Relaxed structures from a DFT study of interstitial H near the interface of monoclinic HfO2(001) on amorphous SiO2

They can include metastable forms and reference structures, such as a clean host or a free molecule. Learned potentials proposed many of the starting structures, and made any amorphous part.

A periodic cell (HHf50O178Si39, charge -1), relaxed in HSE06:
268
Lattice="11.4649 0 0 0.1224 11.5557 0 0 0 26.6217" pbc="T T T"
O 3.458 11.289 0.03
O 2.889 8.61 0.12
O 7.943 8.795 0.078
O 10.82 1.673 0.183
O 0.549 4.138 0.194
O 6.426 4.183 0.24
O 1.188 6.755 0.217
O 9.692 5.394 0.528
O 0.606 9.342 0.521
O 7.477 0.329 0.681
Hf 5.709 11.433 0.671
O 5.38 6.987 0.956
Hf 10.015 9.043 0.967
Hf 3.446 6.766 1.081
Hf 5.015 3.307 1.295
Hf 7.955 4.545 1.319
Hf 9.227 0.838 1.398
Hf 1.086 2.303 1.442
Hf 0.137 5.638 1.639
Hf 2.443 10.132 1.557
Hf 6.81 8.02 1.685
O 1.23 0.288 1.818
O 8.446 2.724 1.822
O 3.715 4.766 1.78
O 5.873 9.775 1.877
O 10.664 7.417 2.037
O 5.488 1.618 2.383
O 10.151 10.719 2.388
O 7.768 6.243 2.478
O 3.331 8.424 2.594
O 2.841 2.478 2.683
O 0.833 3.953 2.673
O 1.865 6.276 2.749
O 8.623 8.723 2.709
O 10.901 1.768 2.807
O 6.397 4.081 2.789
O 3.917 11.06 2.752
O 10.219 5.145 3.208
O 8.196 0.618 3.295
O 1.27 9.721 3.278
Hf 2.727 4.424 3.64
O 5.974 7.687 3.564
Hf 7.14 2.311 3.711
Hf 9.483 7.021 3.718
Hf 4.846 9.428 3.75
Hf 0.356 11.542 3.665
Hf 3.876 1.22 3.988
Hf 1.806 7.917 4.131
Hf 8.669 10.351 4.089
H 4.311 3.22 4.202
Hf 10.854 3.38 4.178
Hf 6.305 5.761 4.175
O 4.3 5.561 4.399
O 6.667 10.116 4.443
O 1.917 0.73 4.493
O 8.851 3.075 4.525
O 11.244 7.548 4.571
O 5.862 1.33 5.033
O 1.355 3.592 5.132
O 8.213 5.976 5.135
O 10.544 10.562 5.055
O 3.649 8.279 5.162
O 4.369 10.736 5.349
O 11.127 1.492 5.378
O 6.605 3.819 5.371
O 2.039 6.094 5.423
O 8.96 8.416 5.372
O 1.369 8.974 5.92
O 8.279 11.331 5.93
O 3.565 1.91 6.001
O 10.509 4.421 5.962
O 5.952 6.589 6.074
Hf 1.557 1.729 6.324
Hf 8.473 4.091 6.339
Hf 3.91 6.39 6.34
Hf 10.865 8.636 6.331
Hf 6.263 11.013 6.274
Hf 9.893 0.438 6.716
Hf 5.278 2.773 6.655
Hf 3.103 9.68 6.735
Hf 0.789 5.084 6.782
Hf 7.696 7.383 6.786
O 8.966 2.268 7.138
O 4.293 4.528 7.068
O 6.698 9.151 7.085
O 2.09 11.425 7.073
O 11.313 6.874 7.247
O 6.2 1.088 7.648
O 1.636 3.368 7.742
O 10.863 10.291 7.655
O 8.568 5.683 7.776
O 3.993 7.979 7.761
O 4.776 10.551 7.93
O 0.091 1.299 7.979
O 7.005 3.662 7.972
O 2.443 5.938 8.042
O 9.346 8.211 8.034
O 8.813 0.108 8.528
O 4.301 2.475 8.542
O 2.001 9.307 8.517
O 11.147 4.725 8.627
O 6.666 7.068 8.68
Hf 7.889 1.902 8.879
Hf 5.656 8.833 8.919
Hf 1.08 11.113 8.886
Hf 3.31 4.22 8.954
Hf 10.228 6.528 9.059
Hf 4.693 0.629 9.266
Hf 9.367 9.853 9.348
Hf 0.148 2.913 9.377
Hf 7.093 5.23 9.412
Hf 2.482 7.567 9.442
O 2.698 0.285 9.666
O 7.381 9.558 9.722
O 5.083 4.939 9.826
O 9.621 2.46 9.869
O 0.52 7.119 9.928
O 6.575 0.859 10.244
O 11.24 10.136 10.213
O 2.014 3.197 10.314
O 8.948 5.397 10.399
O 4.413 7.758 10.384
O 7.316 3.314 10.513
O 5.128 10.247 10.505
O 0.456 1.003 10.564
O 2.822 5.613 10.63
O 9.682 7.923 10.737
O 4.308 1.635 11.065
O 2.098 8.853 11.11
O 8.959 10.96 11.142
O 11.242 3.886 11.257
Hf 2.314 1.227 11.524
O 6.704 6.137 11.511
Hf 9.202 3.647 11.567
Hf 4.702 5.948 11.6
Hf 7.051 10.468 11.591
Hf 0.104 8.265 11.706
Hf 6.119 2.213 11.775
Hf 10.744 11.542 11.834
Hf 3.84 9.483 11.884
Hf 1.548 4.605 12.019
O 3.009 11.156 12.346
Hf 8.401 7.041 12.371
O 7.511 8.769 12.373
O 5.002 3.875 12.461
O 1.453 6.887 12.569
O 11.01 9.849 12.719
O 9.625 1.658 12.793
O 7.189 0.686 12.869
O 2.534 2.908 12.852
O 7.603 3.085 13.024
O 3.997 7.727 12.99
O 9.343 4.95 13.081
O 5.442 10.524 13.08
O 0.67 0.659 13.169
O 10.473 7.08 13.181
O 3.285 5.404 13.255
Si 3.996 3.138 13.525
O 4.771 1.625 13.596
Si 8.235 1.719 13.627
O 0.472 4.792 13.649
Si 2.713 6.893 13.574
Si 10.581 5.586 13.926
Si 5.016 0.075 14.22
O 1.594 9.821 14.269
O 8.046 6.92 14.358
Si 0.801 11.272 14.467
O 3.931 3.57 15.036
O 2.307 7.403 15.059
O 10.765 10.997 15.07
O 3.903 11.088 15.068
O 8.184 1.697 15.251
O 6.12 0.262 15.374
O 10.4 5.368 15.526
Si 1.614 8.792 15.53
O 8.958 9.071 15.573
O 1.479 0.391 15.729
Si 8.206 7.63 15.773
O 11.536 8.627 15.957
Si 10.346 9.741 16.011
Si 6.885 1.391 16.218
Si 2.881 11.125 16.297
O 6.755 7.832 16.435
O 5.994 2.739 16.451
Si 4.607 3.591 16.485
O 2.46 9.59 16.67
O 4.783 5.155 16.824
O 8.997 6.84 16.979
Si 10.234 5.812 17.064
O 3.501 2.959 17.465
O 10.229 10.281 17.511
O 3.387 0.315 17.571
O 0.115 6.546 17.58
O 7.227 0.766 17.666
O 4.556 7.711 17.662
Si 6.069 8.307 17.798
Si 4.174 6.156 17.946
O 6.325 9.891 17.868
O 2.591 5.997 18.1
O 10.009 4.629 18.192
Si 3.062 1.698 18.354
O 1.491 1.726 18.688
Si 7.043 11.083 18.691
Si 1.173 6.343 18.771
Si 10.062 10.565 19.073
O 6.613 7.695 19.211
O 4.905 5.692 19.306
O 10.747 0.354 19.424
O 8.467 10.688 19.366
O 3.982 1.761 19.661
Si 10.694 4.344 19.667
O 0.643 5.133 19.7
O 1.295 7.675 19.652
Si 0.382 1.45 19.84
O 5.96 11.419 19.831
O 10.732 9.367 19.933
O 10.997 2.803 19.998
Si 6.1 6.435 20.086
O 7.336 5.438 20.305
O 1.81 10.094 20.407
Si 0.712 8.896 20.507
Si 4.826 0.809 20.647
O 9.762 4.85 20.887
O 1.194 0.967 21.173
O 5.83 1.735 21.488
Si 8.303 5.014 21.529
O 5.46 6.816 21.532
Si 2.219 11.202 21.533
O 3.815 11.527 21.473
O 5.199 4.192 22.02
O 7.731 3.605 22.142
O 0.537 8.479 22.063
Si 6.236 2.999 22.385
Si 5.044 5.69 22.625
O 8.295 6.218 22.634
O 1.798 10.549 22.959
O 3.58 5.853 23.218
Si 0.765 9.356 23.41
O 6.062 2.436 23.896
O 6.064 5.788 23.872
O 10.809 9.91 23.912
Si 7.427 6.618 23.964
O 7.073 8.166 24.229
O 10.02 0.778 24.412
O 8.289 10.369 24.45
O 3.631 1.256 24.457
O 1.736 4.714 24.456
O 11.449 2.878 24.555
O 1.339 8.44 24.608
Si 3.253 5.147 24.654
O 10.751 5.399 24.792
Si 9.79 10.8 24.784
Si 4.779 2.345 24.865
O 4.146 3.816 24.924
O 1.123 0.521 25.195
Si 11.234 1.448 25.236
Si 0.401 4.296 25.192
O 8.24 6.087 25.248
Si 7.286 9.399 25.279
Si 2.641 0.869 25.708
Si 9.768 6.243 25.741
O 5.987 10.228 25.72
O 3.527 6.112 25.858
O 10.229 7.749 25.975
Si 1.382 8.239 26.208
O 5.193 1.856 26.374
O 9.934 10.744 26.402
O 2.439 2.202 26.604

A periodic cell (HHf100O356Si78, charge +1), relaxed in HSE06:
535
Lattice="11.5873 11.5557 0 -11.3424 11.5557 0 0 0 26.6217" pbc="T T T"
O -0.946 1.83 0.113
O 0.531 4.098 0.069
O 2.873 8.656 0.095
O -3.51 8.829 0.103
O 7.92 8.821 0.092
O -7.981 11.342 0.115
O 3.449 11.337 0.087
O -0.844 13.391 0.109
O 0.648 15.645 0.055
O 3.008 20.209 0.092
O 1.214 6.766 0.243
O 1.306 18.303 0.217
H 5.615 6.067 0.284
O 6.274 15.706 0.31
O -5.182 15.891 0.348
O -1.83 5.297 0.523
O 0.584 9.329 0.508
O -8.541 13.865 0.531
O 2.906 13.863 0.511
O -1.706 16.868 0.509
O 0.719 20.871 0.514
O -3.878 11.807 0.626
O 7.58 11.794 0.642
O 5.419 6.914 0.744
O -5.999 7.018 0.749
Hf -5.765 11.402 0.693
Hf 5.685 11.42 0.667
Hf 3.68 18.343 0.942
Hf -1.47 9.018 0.977
Hf -1.329 20.578 0.965
Hf 3.284 6.764 1.068
Hf 0.798 2.23 1.234
Hf 0.907 13.798 1.221
Hf -3.717 4.486 1.251
Hf -3.526 16.04 1.277
Hf -2.206 12.333 1.405
Hf 9.252 12.346 1.412
Hf -6.588 14.757 1.423
Hf 4.841 14.752 1.389
Hf 2.408 10.126 1.549
Hf 0.077 5.568 1.597
Hf -9.047 10.099 1.561
Hf 0.261 17.151 1.585
Hf -4.64 7.991 1.677
Hf 6.849 8.016 1.701
O 3.636 4.894 1.782
O -10.136 11.872 1.785
O 1.32 11.88 1.779
O -3.039 14.221 1.807
O 8.437 14.241 1.808
O 3.74 16.467 1.762
O -5.602 9.734 1.893
O 5.821 9.692 1.853
O -0.83 7.353 2.013
O -0.722 18.915 2.007
O -1.327 10.683 2.401
O 10.125 10.68 2.404
O -5.868 12.998 2.378
O 5.591 13.006 2.358
O -3.713 6.168 2.464
O 1.029 15.338 2.544
O -3.605 17.72 2.457
O 0.906 3.786 2.553
O -8.176 8.353 2.569
O 3.284 8.357 2.562
O -0.635 1.741 2.742
O -2.845 8.667 2.721
O 8.583 8.662 2.703
O -0.519 13.302 2.738
O 1.735 6.282 2.753
O -7.604 10.956 2.797
O 3.867 10.96 2.78
O -5.026 15.552 2.837
O 6.429 15.575 2.826
O 1.79 17.826 2.83
O -1.135 5.117 3.235
O -7.789 14.406 3.231
O 3.666 14.412 3.224
O -1.036 16.664 3.209
O 1.26 9.744 3.27
O -3.188 12.105 3.285
O 8.276 12.118 3.288
O 1.375 21.292 3.271
O -5.573 7.578 3.487
O 5.867 7.567 3.456
Hf 2.622 4.6 3.712
Hf -1.98 6.975 3.721
Hf -11.119 11.553 3.662
Hf 0.337 11.562 3.661
Hf -4.189 13.828 3.705
Hf 7.269 13.848 3.69
Hf 2.745 16.178 3.7
Hf -1.84 18.519 3.717
Hf -6.622 9.345 3.756
Hf 4.833 9.35 3.752
Hf -7.366 12.599 4.046
Hf 4.094 12.615 4.032
Hf 1.76 7.944 4.146
Hf -2.796 10.298 4.108
Hf 8.67 10.306 4.106
Hf 1.898 19.487 4.137
Hf -0.606 3.34 4.173
Hf -5.149 5.688 4.181
Hf -0.48 14.909 4.16
Hf -5.028 17.231 4.185
O 6.652 10.026 4.44
O -9.402 12.344 4.416
O 2.063 12.344 4.409
O -2.608 3.039 4.507
O 4.322 5.377 4.483
O -4.806 10.026 4.466
O -2.484 14.594 4.507
O 4.446 16.944 4.483
O -0.233 7.551 4.565
O -0.114 19.107 4.566
O -0.915 10.555 5.048
O 10.548 10.557 5.048
O -5.475 12.871 5.046
O 5.987 12.872 5.03
O 1.311 3.632 5.107
O -3.245 5.932 5.118
O 1.431 15.195 5.1
O -3.128 17.49 5.111
O -7.817 8.252 5.162
O 3.64 8.254 5.151
O -0.307 1.468 5.34
O 4.382 10.722 5.346
O -0.185 13.026 5.335
O 2.063 6.074 5.391
O -2.504 8.383 5.372
O -7.08 10.723 5.355
O -4.733 15.338 5.393
O 6.731 15.333 5.385
O 2.195 17.634 5.415
O -2.385 19.943 5.36
O 1.364 8.97 5.918
O -3.18 11.299 5.926
O 8.28 11.295 5.918
O -7.743 13.602 5.905
O 3.722 13.602 5.898
O -0.843 15.947 5.948
O 1.487 20.526 5.918
O -0.965 4.379 5.959
O -5.506 6.592 6.05
O 5.953 6.603 6.035
Hf 1.599 1.735 6.296
Hf -5.178 10.958 6.307
Hf 6.282 10.962 6.296
Hf 1.72 13.295 6.288
Hf -0.486 20.175 6.346
Hf -2.984 4.054 6.353
Hf 3.927 6.356 6.377
Hf -0.613 8.62 6.351
Hf -2.856 15.61 6.353
Hf 4.054 17.911 6.383
Hf -1.435 11.975 6.718
Hf 10.028 11.973 6.72
Hf -6.021 14.308 6.729
Hf 5.442 14.308 6.722
Hf 0.772 5.064 6.797
Hf -3.765 7.346 6.8
Hf -8.355 9.653 6.753
Hf 3.11 9.659 6.752
Hf 0.899 16.622 6.793
Hf -3.642 18.905 6.792
O -9.324 11.443 7.044
O 2.14 11.445 7.039
O 4.37 4.537 7.142
O -4.745 9.122 7.107
O 6.716 9.125 7.094
O -2.369 13.792 7.133
O 9.093 13.789 7.131
O 4.493 16.088 7.143
O -0.146 6.855 7.235
O -0.023 18.413 7.237
O -0.584 10.274 7.644
O -0.463 21.83 7.644
O 1.652 3.351 7.715
O -5.134 12.602 7.663
O 6.33 12.6 7.653
O 1.774 14.908 7.71
O -2.892 5.651 7.769
O -7.462 7.955 7.769
O 4.001 7.956 7.759
O -2.772 17.21 7.763
O 0.105 1.285 7.949
O -6.677 10.514 7.936
O 4.786 10.515 7.928
O 0.228 12.842 7.947
O 2.449 5.914 8.029
O -2.107 8.19 8.032
O -4.318 15.176 7.995
O 7.145 15.175 7.993
O 2.574 17.467 8.04
O -1.989 19.746 8.025
O 2.01 9.3 8.504
O -2.513 11.635 8.518
O 8.948 11.633 8.514
O -7.06 13.988 8.54
O 4.404 13.985 8.534
O 2.132 20.854 8.508
O -0.306 4.705 8.617
O -0.188 16.26 8.612
O -4.796 7.032 8.679
O 6.666 7.032 8.669
Hf -5.796 8.804 8.948
Hf 5.669 8.804 8.941
Hf -10.374 11.11 8.881
Hf 1.089 11.112 8.879
Hf -3.43 13.424 8.909
Hf 8.035 13.424 8.906
Hf 3.324 4.207 8.978
Hf 3.449 15.761 8.978
Hf -1.233 6.509 9.074
Hf -1.11 18.065 9.07
Hf -6.64 12.15 9.293
Hf 4.824 12.151 9.288
Hf 0.16 2.891 9.381
Hf -4.365 5.203 9.443
Hf -2.087 9.828 9.366
Hf 9.379 9.826 9.363
Hf 0.281 14.448 9.377
Hf -4.243 16.761 9.44
Hf 2.49 7.553 9.458
Hf 2.614 19.106 9.461
O -4.073 9.536 9.731
O 7.391 9.534 9.725
O -8.636 11.814 9.666
O 2.829 11.813 9.663
O -1.827 2.435 9.867
O 0.529 7.098 9.922
O -1.704 13.99 9.869
O -6.247 16.447 9.861
O 5.218 16.444 9.863
O 0.652 18.652 9.924
O -0.207 10.135 10.201
O -0.085 21.689 10.201
O 2.023 3.181 10.307
O -4.754 12.399 10.257
O 6.709 12.399 10.251
O 2.143 14.736 10.303
O -2.499 5.373 10.393
O -7.036 7.736 10.391
O 4.428 7.738 10.384
O -2.378 16.928 10.389
O 0.467 0.991 10.549
O -6.326 10.228 10.516
O 5.139 10.229 10.51
O 0.589 12.547 10.546
O -4.004 14.846 10.533
O 7.462 14.845 10.531
O 2.834 5.603 10.632
O 2.96 17.156 10.636
O -1.769 7.913 10.726
O -1.648 19.47 10.722
O 2.113 8.828 11.104
O -2.494 10.949 11.138
O 8.97 10.949 11.133
O -7.025 13.175 11.069
O 4.439 13.178 11.063
O 2.235 20.384 11.108
O -0.09 15.423 11.249
O -0.211 3.866 11.253
O -4.748 6.114 11.512
Hf -9.022 12.765 11.533
Hf 2.442 12.766 11.528
O -4.626 17.673 11.51
Hf -2.247 3.621 11.59
Hf 4.71 5.921 11.629
Hf -4.403 10.458 11.609
Hf 7.062 10.458 11.603
Hf -2.125 15.177 11.588
Hf 4.833 17.475 11.632
Hf 0.115 8.245 11.714
Hf 0.238 19.8 11.712
Hf -0.708 11.531 11.835
Hf 10.756 11.53 11.834
Hf -5.213 13.754 11.8
Hf 6.25 13.754 11.796
Hf -7.61 9.463 11.904
Hf 3.855 9.465 11.898
Hf 1.554 4.592 12.036
Hf 1.675 16.147 12.033
O -8.445 11.136 12.34
O 3.019 11.136 12.336
Hf -3.058 7.028 12.393
O -3.944 8.756 12.374
O 7.521 8.758 12.371
Hf -2.934 18.586 12.392
O -6.333 15.414 12.488
O 5.132 15.413 12.49
O 1.462 6.868 12.574
O 1.585 18.421 12.573
O -0.45 9.832 12.706
O -0.331 21.386 12.705
O 2.543 2.891 12.85
O -1.708 13.205 12.795
O 9.756 13.204 12.794
O 2.664 14.446 12.844
O -4.137 12.226 12.88
O 7.327 12.226 12.875
O -7.459 7.697 12.995
O 4.007 7.701 12.99
O -3.728 14.624 13.041
O 7.736 14.624 13.04
O -2.119 4.942 13.085
O -6.011 10.511 13.088
O 5.454 10.51 13.083
O -1.999 16.501 13.08
O -0.985 7.066 13.176
O -10.652 12.203 13.152
O 0.814 12.206 13.151
O -0.861 18.622 13.171
O 3.285 5.387 13.269
O 3.407 16.938 13.273
Si -7.344 14.667 13.547
Si 4.118 14.665 13.544
Si 2.717 6.88 13.589
O -6.562 13.159 13.602
O 4.902 13.158 13.593
Si -3.094 13.259 13.648
Si 8.369 13.258 13.646
O 0.587 16.327 13.647
Si 2.838 18.431 13.591
O 0.466 4.774 13.651
Si -0.884 5.577 13.938
Si -0.761 17.133 13.933
Si -6.311 11.611 14.239
Si 5.154 11.612 14.233
O 1.603 9.823 14.266
O 1.722 21.374 14.266
O -3.406 6.923 14.365
O -3.274 18.483 14.365
Si -10.643 11.276 14.468
Si 0.824 11.28 14.468
O 2.308 7.409 15.062
O -0.682 11.014 15.055
O 10.781 11.011 15.056
O -7.547 11.06 15.076
O 3.918 11.064 15.071
O -7.438 15.086 15.057
O 4.014 15.067 15.058
O 2.425 18.958 15.064
O -3.146 13.236 15.269
O 8.32 13.235 15.267
O -5.206 11.807 15.386
O 6.258 11.811 15.381
O -1.062 5.376 15.536
Si 1.619 8.801 15.536
O -0.938 16.93 15.53
Si 1.735 20.351 15.536
O -2.492 9.091 15.55
O 8.964 9.098 15.562
O -9.837 11.955 15.719
O 1.629 11.961 15.718
Si -3.246 7.656 15.773
Si -3.118 19.209 15.778
O 0.076 8.647 15.96
Si -1.111 9.765 16.007
O 0.191 20.196 15.956
Si -0.991 21.32 16.011
Si -4.453 12.942 16.237
Si 7.011 12.945 16.233
Si -8.57 11.122 16.305
Si 2.898 11.13 16.303
O -4.7 7.879 16.417
O 6.769 7.851 16.426
O -5.344 14.294 16.44
O 6.123 14.3 16.433
Si -6.735 15.139 16.496
Si 4.73 15.142 16.49
O -9.01 9.593 16.677
O 2.461 9.601 16.677
O 4.782 5.154 16.803
O 4.895 16.718 16.776
O -2.457 6.869 16.979
O -2.315 18.431 16.98
Si -1.225 5.835 17.075
Si -1.088 17.39 17.068
O -1.242 10.317 17.502
O 10.236 10.315 17.506
O -7.818 14.517 17.506
O 3.659 14.529 17.519
O 0.128 6.564 17.576
O 4.565 7.712 17.645
O -7.942 11.873 17.573
O 3.529 11.885 17.567
O 0.274 18.106 17.565
O -6.892 7.711 17.659
O -4.135 12.333 17.697
O 7.325 12.335 17.693
Si -5.385 8.323 17.791
Si 6.072 8.32 17.785
Si 4.184 6.157 17.93
O -5.158 9.909 17.897
O 6.312 9.905 17.868
Si 4.321 17.708 17.928
O 2.602 6.002 18.094
O 2.742 17.552 18.122
O -1.454 4.665 18.214
O -1.322 16.216 18.203
Si -8.274 13.246 18.372
Si 3.199 13.253 18.375
O 1.495 1.712 18.698
Si -4.432 11.092 18.724
Si 7.03 11.084 18.71
O 1.626 13.276 18.699
Si 1.19 6.364 18.765
Si 1.321 17.917 18.771
Si -1.402 10.587 19.069
Si 10.061 10.584 19.072
O -4.809 7.691 19.183
O 6.628 7.707 19.194
O 4.925 5.692 19.286
O 5.094 17.219 19.257
O -2.995 10.697 19.378
O 8.464 10.69 19.367
O -0.595 11.93 19.436
O 10.859 11.929 19.445
O 1.326 7.708 19.632
O 1.443 19.266 19.63
Si -0.756 4.373 19.68
O 0.654 5.17 19.712
O -7.375 13.29 19.694
O 4.097 13.287 19.698
Si -0.633 15.926 19.673
O 0.773 16.728 19.716
Si 0.38 1.466 19.849
Si 0.509 13.023 19.846
O -0.715 9.387 19.917
O -5.502 11.417 19.886
O 5.951 11.392 19.868
O -0.597 20.942 19.927
O -0.452 2.829 19.997
O -0.327 14.385 19.998
Si -5.325 6.432 20.05
Si 6.111 6.45 20.064
O -4.089 5.448 20.319
O -3.996 17.013 20.308
Si 0.727 8.915 20.49
O -9.646 10.118 20.456
O 1.823 10.116 20.454
Si 0.847 20.469 20.496
Si 4.943 12.342 20.686
Si -6.53 12.356 20.691
O -1.671 4.866 20.923
O -1.567 16.421 20.9
O 1.307 12.549 21.197
O -10.162 12.551 21.199
Si -3.138 5.012 21.545
O -5.999 6.826 21.481
O 5.461 6.843 21.506
O -5.539 13.299 21.535
O 5.956 13.27 21.52
Si -3.03 16.58 21.523
Si -9.269 11.235 21.58
Si 2.201 11.233 21.578
O -7.667 11.548 21.553
O 3.804 11.542 21.553
O 0.544 8.479 22.046
O -6.141 15.777 22.031
O 5.352 15.753 21.992
O 7.876 15.149 22.145
O -3.609 15.172 22.138
O 0.673 20.031 22.051
Si -5.105 14.581 22.384
Si 6.376 14.557 22.371
Si 5.033 5.731 22.599
Si 5.159 17.259 22.562
O -3.044 17.771 22.65
O -3.17 6.191 22.682
O -9.75 10.608 23.02
O 1.717 10.605 23.017
O 3.667 17.379 23.106
O 3.56 5.89 23.185
Si 0.747 9.334 23.397
Si 0.874 20.887 23.404
O -5.463 5.845 23.853
O 6.192 14.033 23.904
O -5.254 14.053 23.919
O -5.318 17.42 23.871
Si -4.069 6.612 23.977
O -0.682 9.809 23.96
Si -3.924 18.197 23.951
O -0.563 21.362 23.954
O -4.343 8.174 24.249
O 7.127 8.2 24.221
O -1.206 12.254 24.336
O 10.285 12.254 24.338
O -0.194 2.979 24.428
O 1.731 4.694 24.401
O -0.121 14.546 24.423
O 1.843 16.207 24.367
O -3.18 10.412 24.498
O 8.289 10.434 24.5
Si 3.238 5.192 24.617
O 1.338 8.405 24.587
O -7.762 12.993 24.627
O 3.657 12.997 24.585
Si 3.346 16.725 24.559
O 1.464 19.968 24.597
O -0.744 5.491 24.764
Si -1.654 10.765 24.802
Si 9.821 10.768 24.799
O -0.609 17.07 24.756
Si -6.498 14.008 24.923
Si 4.938 13.989 24.897
O 4.276 15.448 24.942
O -7.174 15.46 24.945
Si 0.347 4.356 25.076
Si 0.46 15.913 25.065
Si -0.344 1.607 25.216
Si -0.25 13.172 25.209
O -3.31 6.038 25.295
Si -4.184 9.412 25.293
Si 7.278 9.431 25.277
O -3.173 17.625 25.27
O -5.509 10.196 25.728
O 5.948 10.213 25.704
O -10.184 12.636 25.69
O 1.254 12.645 25.675
O 3.562 17.774 25.709
Si -1.775 6.21 25.769
O 3.472 6.173 25.824
Si -1.642 17.785 25.76
O -1.287 7.703 26.022
Si -8.553 12.662 26.001
Si 2.889 12.664 25.974
O -1.184 19.288 26.007
Si 1.373 8.252 26.182
Si 1.512 19.779 26.192
O -1.493 10.76 26.422
O 9.974 10.763 26.42
O 5.337 13.379 26.367
O -6.069 13.453 26.405
